Relaxed structures from a DFT study of cyclo[C(CH2)CHCHCHCH] adsorbed on Si-terminated PtSi(011) (axes b < a < c)

They can include metastable forms and reference structures, such as a clean host or a free molecule. Learned potentials proposed many of the starting structures, and made any amorphous part.

A slab (C6H6Pt48Si48), relaxed in rev-vdW-DF2 with the first 48 atoms held:
108
Lattice="13.2958 0 0 -5.9615 11.8844 0 0 0 25" pbc="T T F"
Si 6.135 1.099 6
Si 12.101 1.52 6
Si 1.321 4.07 6
Si 7.286 4.491 6
Si -3.494 7.041 6
Si 2.472 7.462 6
Si 4.988 10.012 6
Si -2.342 10.433 6
Pt 3.877 0.831 6.859
Pt 8.06 2.352 6.859
Pt -0.938 3.802 6.859
Pt 3.245 5.323 6.859
Pt 7.544 6.773 6.859
Pt -1.569 8.294 6.859
Pt 2.729 9.744 6.859
Pt 6.912 11.265 6.859
Pt 10.164 0.376 7.21
Pt 1.167 1.826 7.21
Pt 5.35 3.347 7.21
Pt 9.648 4.797 7.21
Pt 0.535 6.318 7.21
Pt 4.834 7.768 7.21
Pt -4.279 9.289 7.21
Pt 0.019 10.739 7.21
Si 7.906 0.108 8.069
Si 10.422 2.658 8.069
Si 3.091 3.079 8.069
Si 5.607 5.629 8.069
Si -1.723 6.051 8.069
Si 0.793 8.601 8.069
Si 6.758 9.022 8.069
Si -4.021 11.572 8.069
Si 4.608 0.151 9.099
Si 7.124 2.701 9.099
Si -0.206 3.122 9.099
Si 2.31 5.672 9.099
Si 8.275 6.093 9.099
Si -2.505 8.643 9.099
Si 3.461 9.065 9.099
Si 5.977 11.615 9.099
Pt 0.567 0.984 9.958
Pt 4.866 2.433 9.958
Pt 9.049 3.955 9.958
Pt 0.051 5.405 9.958
Pt 4.234 6.926 9.958
Pt 8.533 8.376 9.958
Pt -0.58 9.897 9.958
Pt 3.719 11.347 9.958
Pt 6.948 0.47 10.262
Pt 11.176 1.97 10.266
Pt 2.126 3.433 10.255
Pt 6.38 4.938 10.253
Pt -2.678 6.412 10.263
Pt 1.541 7.915 10.255
Pt 5.8 9.382 10.279
Pt -3.267 10.884 10.268
Si 4.118 4.631 11.031
Si 2.841 1.295 11.127
Si 8.944 1.634 11.121
Si -1.973 4.27 11.125
Si 6.519 7.245 11.121
Si -0.693 7.584 11.114
Si 1.697 10.214 11.124
Si 7.796 10.554 11.126
Si -0.426 1.211 12.301
Si 5.544 1.625 12.296
Si 8.047 4.195 12.275
Si 0.688 4.597 12.279
Si 3.225 7.172 12.291
Si 9.197 7.598 12.287
Si -1.578 10.142 12.291
Si 4.391 10.541 12.296
Pt 10.54 0.975 13.039
Pt 5.706 3.951 12.966
Pt 10.014 5.401 13.041
Pt 0.895 6.922 13.014
Pt -3.895 9.905 13.05
Pt 1.553 2.405 13.087
Pt 2.998 4.869 13.086
Pt 5.197 8.329 13.102
Pt 0.4 11.337 13.064
Pt 3.59 0.447 13.231
Pt 7.841 1.901 13.204
Pt -1.24 3.39 13.208
Pt 7.251 6.379 13.21
Pt -1.803 7.841 13.197
Pt 2.429 9.338 13.206
Pt 6.682 10.788 13.21
Si 3.833 2.786 14.121
Si 4.971 6.021 14.109
Si 1.288 0.161 14.161
Si 9.777 3.143 14.162
Si -1.01 5.688 14.166
Si 7.496 8.651 14.173
Si 0.143 9.063 14.162
Si 2.679 11.632 14.171
C 4.08 3.179 15.996
C 4.619 5.802 16.022
C 3.711 4.613 16.158
H 5.12 2.959 16.275
C 2.442 5.103 16.405
C 3.769 6.967 16.379
H 4.13 7.992 16.424
H 1.546 4.489 16.5
H 5.613 5.731 16.491
H 3.409 2.529 16.578
C 2.484 6.534 16.55
H 1.619 7.163 16.753

A slab (C6H6Pt48Si48), relaxed in rev-vdW-DF2 with the first 48 atoms held:
108
Lattice="13.2958 0 0 -5.9615 11.8844 0 0 0 25" pbc="T T F"
Si 6.135 1.099 6
Si 12.101 1.52 6
Si 1.321 4.07 6
Si 7.286 4.491 6
Si -3.494 7.041 6
Si 2.472 7.462 6
Si 4.988 10.012 6
Si -2.342 10.433 6
Pt 3.877 0.831 6.859
Pt 8.06 2.352 6.859
Pt -0.938 3.802 6.859
Pt 3.245 5.323 6.859
Pt 7.544 6.773 6.859
Pt -1.569 8.294 6.859
Pt 2.729 9.744 6.859
Pt 6.912 11.265 6.859
Pt 10.164 0.376 7.21
Pt 1.167 1.826 7.21
Pt 5.35 3.347 7.21
Pt 9.648 4.797 7.21
Pt 0.535 6.318 7.21
Pt 4.834 7.768 7.21
Pt -4.279 9.289 7.21
Pt 0.019 10.739 7.21
Si 7.906 0.108 8.069
Si 10.422 2.658 8.069
Si 3.091 3.079 8.069
Si 5.607 5.629 8.069
Si -1.723 6.051 8.069
Si 0.793 8.601 8.069
Si 6.758 9.022 8.069
Si -4.021 11.572 8.069
Si 4.608 0.151 9.099
Si 7.124 2.701 9.099
Si -0.206 3.122 9.099
Si 2.31 5.672 9.099
Si 8.275 6.093 9.099
Si -2.505 8.643 9.099
Si 3.461 9.065 9.099
Si 5.977 11.615 9.099
Pt 0.567 0.984 9.958
Pt 4.866 2.433 9.958
Pt 9.049 3.955 9.958
Pt 0.051 5.405 9.958
Pt 4.234 6.926 9.958
Pt 8.533 8.376 9.958
Pt -0.58 9.897 9.958
Pt 3.719 11.347 9.958
Pt 6.953 0.473 10.261
Pt 11.177 1.968 10.265
Pt 2.124 3.441 10.251
Pt 6.358 4.935 10.276
Pt -2.674 6.411 10.265
Pt 1.546 7.912 10.252
Pt 5.803 9.389 10.265
Pt -3.268 10.878 10.261
Si 2.846 1.298 11.087
Si 8.945 1.638 11.128
Si -1.965 4.267 11.124
Si 4.103 4.625 11.096
Si 6.527 7.248 11.106
Si -0.684 7.578 11.114
Si 1.698 10.213 11.119
Si 7.798 10.553 11.122
Si -0.426 1.214 12.295
Si 5.551 1.636 12.291
Si 8.042 4.193 12.283
Si 0.735 4.6 12.288
Si 3.237 7.181 12.288
Si 9.214 7.587 12.28
Si -1.557 10.112 12.281
Si 4.389 10.565 12.289
Pt 10.543 0.987 13.045
Pt 10.031 5.392 13.037
Pt 0.916 6.919 13.016
Pt 5.221 8.371 13.045
Pt -3.891 9.886 13.037
Pt 1.567 2.409 13.052
Pt 5.701 3.943 13.054
Pt 0.405 11.341 13.052
Pt 3.58 0.401 13.154
Pt 7.842 1.911 13.218
Pt -1.214 3.392 13.203
Pt 3.058 4.889 13.212
Pt 7.269 6.374 13.188
Pt -1.785 7.831 13.2
Pt 2.433 9.345 13.204
Pt 6.694 10.805 13.205
Si 1.307 0.158 14.148
Si 3.828 2.669 14.099
Si 5.022 6.145 14.13
Si 9.794 3.153 14.162
Si -0.984 5.683 14.162
Si 7.508 8.654 14.162
Si 0.158 9.067 14.174
Si 2.675 11.636 14.17
H 2.645 7.127 15.942
C 4.012 2.633 16.018
H 1.839 4.579 16.125
C 3.278 6.251 16.07
C 4.747 6.277 16.089
C 2.87 4.933 16.158
H 4.94 2.111 16.294
C 4.034 4.085 16.321
H 3.145 2.096 16.432
H 6.189 4.55 16.406
C 5.156 4.891 16.358
H 5.299 7.147 16.459

A slab (C6H6Pt48Si48), relaxed in rev-vdW-DF2 with the first 48 atoms held:
108
Lattice="13.2958 0 0 -5.9615 11.8844 0 0 0 25" pbc="T T F"
Si 6.135 1.099 6
Si 12.101 1.52 6
Si 1.321 4.07 6
Si 7.286 4.491 6
Si -3.494 7.041 6
Si 2.472 7.462 6
Si 4.988 10.012 6
Si -2.342 10.433 6
Pt 3.877 0.831 6.859
Pt 8.06 2.352 6.859
Pt -0.938 3.802 6.859
Pt 3.245 5.323 6.859
Pt 7.544 6.773 6.859
Pt -1.569 8.294 6.859
Pt 2.729 9.744 6.859
Pt 6.912 11.265 6.859
Pt 10.164 0.376 7.21
Pt 1.167 1.826 7.21
Pt 5.35 3.347 7.21
Pt 9.648 4.797 7.21
Pt 0.535 6.318 7.21
Pt 4.834 7.768 7.21
Pt -4.279 9.289 7.21
Pt 0.019 10.739 7.21
Si 7.906 0.108 8.069
Si 10.422 2.658 8.069
Si 3.091 3.079 8.069
Si 5.607 5.629 8.069
Si -1.723 6.051 8.069
Si 0.793 8.601 8.069
Si 6.758 9.022 8.069
Si -4.021 11.572 8.069
Si 4.608 0.151 9.099
Si 7.124 2.701 9.099
Si -0.206 3.122 9.099
Si 2.31 5.672 9.099
Si 8.275 6.093 9.099
Si -2.505 8.643 9.099
Si 3.461 9.065 9.099
Si 5.977 11.615 9.099
Pt 0.567 0.984 9.958
Pt 4.866 2.433 9.958
Pt 9.049 3.955 9.958
Pt 0.051 5.405 9.958
Pt 4.234 6.926 9.958
Pt 8.533 8.376 9.958
Pt -0.58 9.897 9.958
Pt 3.719 11.347 9.958
Pt 6.948 0.47 10.262
Pt 11.176 1.97 10.266
Pt 2.126 3.433 10.255
Pt 6.379 4.938 10.253
Pt -2.678 6.412 10.263
Pt 1.541 7.915 10.255
Pt 5.8 9.383 10.278
Pt -3.267 10.884 10.269
Si 4.118 4.631 11.032
Si 2.841 1.295 11.128
Si 8.944 1.634 11.121
Si -1.973 4.27 11.125
Si 6.519 7.245 11.12
Si -0.693 7.584 11.114
Si 1.697 10.214 11.124
Si 7.796 10.554 11.126
Si -0.426 1.212 12.301
Si 5.544 1.625 12.297
Si 8.048 4.195 12.275
Si 0.688 4.598 12.279
Si 3.226 7.173 12.291
Si 9.198 7.599 12.287
Si -1.578 10.144 12.291
Si 4.392 10.542 12.296
Pt 10.54 0.976 13.039
Pt 5.706 3.951 12.966
Pt 10.014 5.401 13.041
Pt 0.895 6.923 13.014
Pt -3.895 9.906 13.05
Pt 1.553 2.407 13.086
Pt 2.998 4.872 13.087
Pt 5.198 8.33 13.1
Pt 0.4 11.338 13.065
Pt 3.59 0.45 13.234
Pt 7.841 1.902 13.204
Pt -1.24 3.391 13.208
Pt 7.253 6.379 13.208
Pt -1.803 7.842 13.197
Pt 2.429 9.339 13.206
Pt 6.683 10.789 13.21
Si 3.83 2.789 14.124
Si 4.975 6.021 14.107
Si 1.288 0.163 14.161
Si 9.777 3.144 14.162
Si -1.009 5.689 14.166
Si 7.497 8.652 14.172
Si 0.143 9.064 14.162
Si 2.68 11.633 14.171
C 4.064 3.188 16
C 4.636 5.802 16.022
C 3.712 4.627 16.159
H 5.099 2.956 16.291
C 2.451 5.136 16.408
C 3.806 6.979 16.381
H 4.184 7.999 16.427
H 1.545 4.536 16.505
H 5.632 5.716 16.482
H 3.379 2.547 16.576
C 2.514 6.566 16.554
H 1.66 7.209 16.758

A slab (C6H6Pt48Si48), relaxed in rev-vdW-DF2 with the first 48 atoms held:
108
Lattice="13.2958 0 0 -5.9615 11.8844 0 0 0 25" pbc="T T F"
Si 6.135 1.099 6
Si 12.101 1.52 6
Si 1.321 4.07 6
Si 7.286 4.491 6
Si -3.494 7.041 6
Si 2.472 7.462 6
Si 4.988 10.012 6
Si -2.342 10.433 6
Pt 3.877 0.831 6.859
Pt 8.06 2.352 6.859
Pt -0.938 3.802 6.859
Pt 3.245 5.323 6.859
Pt 7.544 6.773 6.859
Pt -1.569 8.294 6.859
Pt 2.729 9.744 6.859
Pt 6.912 11.265 6.859
Pt 10.164 0.376 7.21
Pt 1.167 1.826 7.21
Pt 5.35 3.347 7.21
Pt 9.648 4.797 7.21
Pt 0.535 6.318 7.21
Pt 4.834 7.768 7.21
Pt -4.279 9.289 7.21
Pt 0.019 10.739 7.21
Si 7.906 0.108 8.069
Si 10.422 2.658 8.069
Si 3.091 3.079 8.069
Si 5.607 5.629 8.069
Si -1.723 6.051 8.069
Si 0.793 8.601 8.069
Si 6.758 9.022 8.069
Si -4.021 11.572 8.069
Si 4.608 0.151 9.099
Si 7.124 2.701 9.099
Si -0.206 3.122 9.099
Si 2.31 5.672 9.099
Si 8.275 6.093 9.099
Si -2.505 8.643 9.099
Si 3.461 9.065 9.099
Si 5.977 11.615 9.099
Pt 0.567 0.984 9.958
Pt 4.866 2.433 9.958
Pt 9.049 3.955 9.958
Pt 0.051 5.405 9.958
Pt 4.234 6.926 9.958
Pt 8.533 8.376 9.958
Pt -0.58 9.897 9.958
Pt 3.719 11.347 9.958
Pt 6.969 0.506 10.18
Pt 11.179 1.954 10.29
Pt 2.127 3.457 10.283
Pt 6.351 4.939 10.262
Pt -2.667 6.413 10.277
Pt 1.536 7.892 10.27
Pt 5.803 9.382 10.257
Pt -3.279 10.873 10.255
Si 1.771 10.191 11.018
Si 2.811 1.303 11.1
Si 8.951 1.643 11.13
Si -1.959 4.266 11.129
Si 4.115 4.624 11.133
Si 6.517 7.24 11.117
Si 7.781 10.554 11.126
Si -0.68 7.557 11.181
Si 5.488 1.647 12.242
Si -0.459 1.218 12.328
Si 8.07 4.187 12.28
Si 0.742 4.61 12.321
Si 3.22 7.108 12.302
Si 9.218 7.565 12.3
Si -1.648 10.087 12.277
Si 4.36 10.533 12.321
Pt 0.368 11.324 12.674
Pt 5.733 3.919 13.025
Pt 5.21 8.341 13.022
Pt -3.949 9.862 13.042
Pt 10.49 0.923 13.142
Pt 1.541 2.406 13.128
Pt 10.046 5.404 13.055
Pt 0.885 6.889 13.121
Pt 2.41 9.293 13.14
Pt 3.525 0.38 13.151
Pt 7.815 1.882 13.194
Pt -1.228 3.389 13.215
Pt 7.248 6.334 13.189
Pt 6.666 10.802 13.211
Pt 3.054 4.837 13.27
Pt -1.766 7.878 13.308
Si 3.88 2.639 14.14
Si 9.765 3.124 14.135
Si 0.183 9.311 14.139
Si 2.354 11.537 14.147
Si 1.258 0.161 14.175
Si -0.995 5.681 14.193
Si 4.982 6.087 14.153
Si 7.456 8.628 14.168
C 0.132 10.489 15.802
C -1.019 11.429 15.816
C 5.356 0.882 15.912
C 4.459 2.091 15.909
H -2.054 11.091 15.88
C 1.369 11.427 15.906
C 6.756 0.897 16.012
H 7.351 1.789 16.213
H 4.955 2.95 16.389
H 3.53 1.878 16.466
H 0.095 9.765 16.635
H 2.08 11.135 16.692
